Relaxed structures: Pm-3m RuAl(100) on P63/mmc MgMoN2(0001)

5 cells of RuAl(100) on 6 of MgMoN2(0001), with [010] along [11-20]; the film is strained by +1.4% and −2.4% in the plane and +0.7% along its normal. The learned potential PET-MAD placed the film on the substrate, for up to three pairs of terminations. DFT then relaxed up to 6 Å on each side of the interface, with the rest of the substrate held and the rest of the film rigid, and the same atoms of each slab alone.

The interface (20 Al, 30 Mg, 30 Mo, 60 N and 20 Ru atoms), relaxed in r2SCAN+rVV10:
160
Lattice="2.9063 0 0 0 15.1015 0 0 0 51.2" pbc="T T F"
Mg 0.004 0.036 6.596
Mg 0.004 5.069 6.596
Mg 0.004 10.103 6.596
N 0.002 1.663 7.836
N 1.456 4.212 7.769
N 0.002 6.696 7.836
N 1.456 9.246 7.769
N 0.002 11.73 7.836
N 1.456 14.28 7.769
Mo 0 3.339 9.01
Mo 0 8.373 9.01
Mo 0 13.406 9.01
Mo 1.454 0.851 9.078
Mo 1.454 5.885 9.078
Mo 1.454 10.919 9.078
N 1.454 4.181 10.316
N 1.454 9.215 10.316
N 1.454 14.249 10.316
N 0.001 1.691 10.358
N 0.001 6.725 10.358
N 0.001 11.759 10.358
Mg 1.454 2.523 11.655
Mg 0.001 5.031 11.651
Mg 1.454 7.557 11.655
Mg 0.001 10.065 11.651
Mg 1.454 12.591 11.655
Mg 0.001 15.099 11.651
N 1.453 0.839 12.995
N 0 3.356 12.995
N 1.453 5.873 12.995
N 0 8.39 12.995
N 1.453 10.907 12.995
N 0 13.424 12.995
Mo 0 1.678 14.287
Mo 1.453 4.195 14.287
Mo 0 6.712 14.287
Mo 1.453 9.229 14.287
Mo 0 11.746 14.287
Mo 1.453 14.263 14.287
N 1.453 0.839 15.58
N 0 3.356 15.58
N 1.453 5.873 15.58
N 0 8.39 15.58
N 1.453 10.907 15.58
N 0 13.424 15.58
Mg 0 0 16.913
Mg 1.453 2.517 16.913
Mg 0 5.034 16.913
Mg 1.453 7.551 16.913
Mg 0 10.068 16.913
Mg 1.453 12.585 16.913
N 0 1.678 18.247
N 1.453 4.195 18.247
N 0 6.712 18.247
N 1.453 9.229 18.247
N 0 11.746 18.247
N 1.453 14.263 18.247
Mo 1.453 0.839 19.54
Mo 0 3.356 19.54
Mo 1.453 5.873 19.54
Mo 0 8.39 19.54
Mo 1.453 10.907 19.54
Mo 0 13.424 19.54
N 0 1.678 20.832
N 1.453 4.195 20.832
N 0 6.712 20.832
N 1.453 9.229 20.832
N 0 11.746 20.832
N 1.453 14.263 20.832
Mg 0 0 22.166
Mg 1.453 2.517 22.166
Mg 0 5.034 22.166
Mg 1.453 7.551 22.166
Mg 0 10.068 22.166
Mg 1.453 12.585 22.166
N 1.453 0.839 23.499
N 0 3.356 23.499
N 1.453 5.873 23.499
N 0 8.39 23.499
N 1.453 10.907 23.499
N 0 13.424 23.499
Mo 0 1.678 24.792
Mo 1.453 4.195 24.792
Mo 0 6.712 24.792
Mo 1.453 9.229 24.792
Mo 0 11.746 24.792
Mo 1.453 14.263 24.792
N 1.453 0.839 26.084
N 0 3.356 26.084
N 1.453 5.873 26.084
N 0 8.39 26.084
N 1.453 10.907 26.084
N 0 13.424 26.084
Mg 1.453 2.502 27.449
Mg 0 5.038 27.415
Mg 1.453 7.559 27.434
Mg 0 -0.001 27.464
Mg 0 10.08 27.456
Mg 1.453 12.58 27.477
N 1.453 4.196 28.7
N 0 6.715 28.717
N 0 1.66 28.789
N 1.453 9.251 28.752
N 0 11.735 28.815
N 1.453 14.273 28.779
Mo 0 3.384 29.999
Mo 1.453 5.859 29.997
Mo 0 8.394 30.024
Mo 1.453 0.841 30.118
Mo 1.453 10.879 30.122
Mo 0 13.44 30.073
N 1.453 4.238 31.198
N 0 6.686 31.233
N 0 1.743 31.343
N 1.453 9.139 31.257
N 1.453 14.263 31.286
N 0 11.74 31.366
Mg 1.453 2.739 32.501
Mg 1.453 7.349 32.51
Mg 1.453 12.654 32.577
Ru 0 5.09 34.217
Ru 0 11.001 34.344
Ru 0 14.394 34.383
Ru 0 1.878 34.509
Ru 0 8.46 34.497
Al 1.453 3.648 35.736
Al 1.453 6.627 35.678
Al 1.453 12.687 35.711
Al 1.453 0.541 36.025
Al 1.453 9.777 36.028
Ru 0 5.156 37.232
Ru 0 2.156 37.316
Ru 0 8.125 37.286
Ru 0 11.256 37.343
Ru 0 14.136 37.329
Al 1.453 0.613 38.816
Al 1.453 3.666 38.799
Al 1.453 6.635 38.801
Al 1.453 9.668 38.809
Al 1.453 12.698 38.864
Ru 0 2.126 40.291
Ru 0 5.146 40.291
Ru 0 8.167 40.291
Ru 0 11.187 40.291
Ru 0 14.207 40.291
Al 1.454 0.616 41.749
Al 1.454 3.636 41.749
Al 1.454 6.657 41.749
Al 1.454 9.677 41.749
Al 1.454 12.697 41.749
Ru 0.001 2.125 43.304
Ru 0.001 5.145 43.304
Ru 0.001 8.165 43.304
Ru 0.001 11.185 43.304
Ru 0.001 14.206 43.304
Al 1.454 0.617 44.585
Al 1.454 3.638 44.585
Al 1.454 6.658 44.585
Al 1.454 9.678 44.585
Al 1.454 12.699 44.585

The strained slab of Pm-3m RuAl(100) alone (20 Al and 20 Ru atoms), relaxed in r2SCAN+rVV10:
40
Lattice="2.9063 0 0 0 15.1015 0 0 0 24" pbc="T T F"
Ru 2.906 2.337 6.921
Ru 2.906 7.961 6.921
Ru 2.906 11.409 6.925
Ru 2.906 13.991 6.925
Ru 2.906 5.149 7.021
Al 1.453 0.631 8.253
Al 1.453 9.667 8.253
Al 1.453 3.653 8.459
Al 1.453 6.645 8.459
Al 1.453 12.7 8.512
Ru 2.906 2.101 9.82
Ru 2.906 8.197 9.82
Ru 2.906 11.145 9.827
Ru 2.906 14.255 9.827
Ru 2.906 5.149 9.89
Al 1.453 12.7 11.328
Al 1.453 0.621 11.353
Al 1.453 3.613 11.352
Al 1.453 6.685 11.352
Al 1.453 9.677 11.353
Ru 2.906 2.129 12.816
Ru 2.906 5.149 12.816
Ru 2.906 8.169 12.816
Ru 2.906 11.19 12.816
Ru 2.906 14.21 12.816
Al 1.454 0.619 14.274
Al 1.454 3.639 14.274
Al 1.454 6.659 14.274
Al 1.454 9.68 14.274
Al 1.454 12.7 14.274
Ru 0 2.127 15.83
Ru 0 5.148 15.83
Ru 0 8.168 15.83
Ru 0 11.188 15.83
Ru 0 14.209 15.83
Al 1.454 0.62 17.111
Al 1.454 3.64 17.111
Al 1.454 6.661 17.111
Al 1.454 9.681 17.111
Al 1.454 12.701 17.111
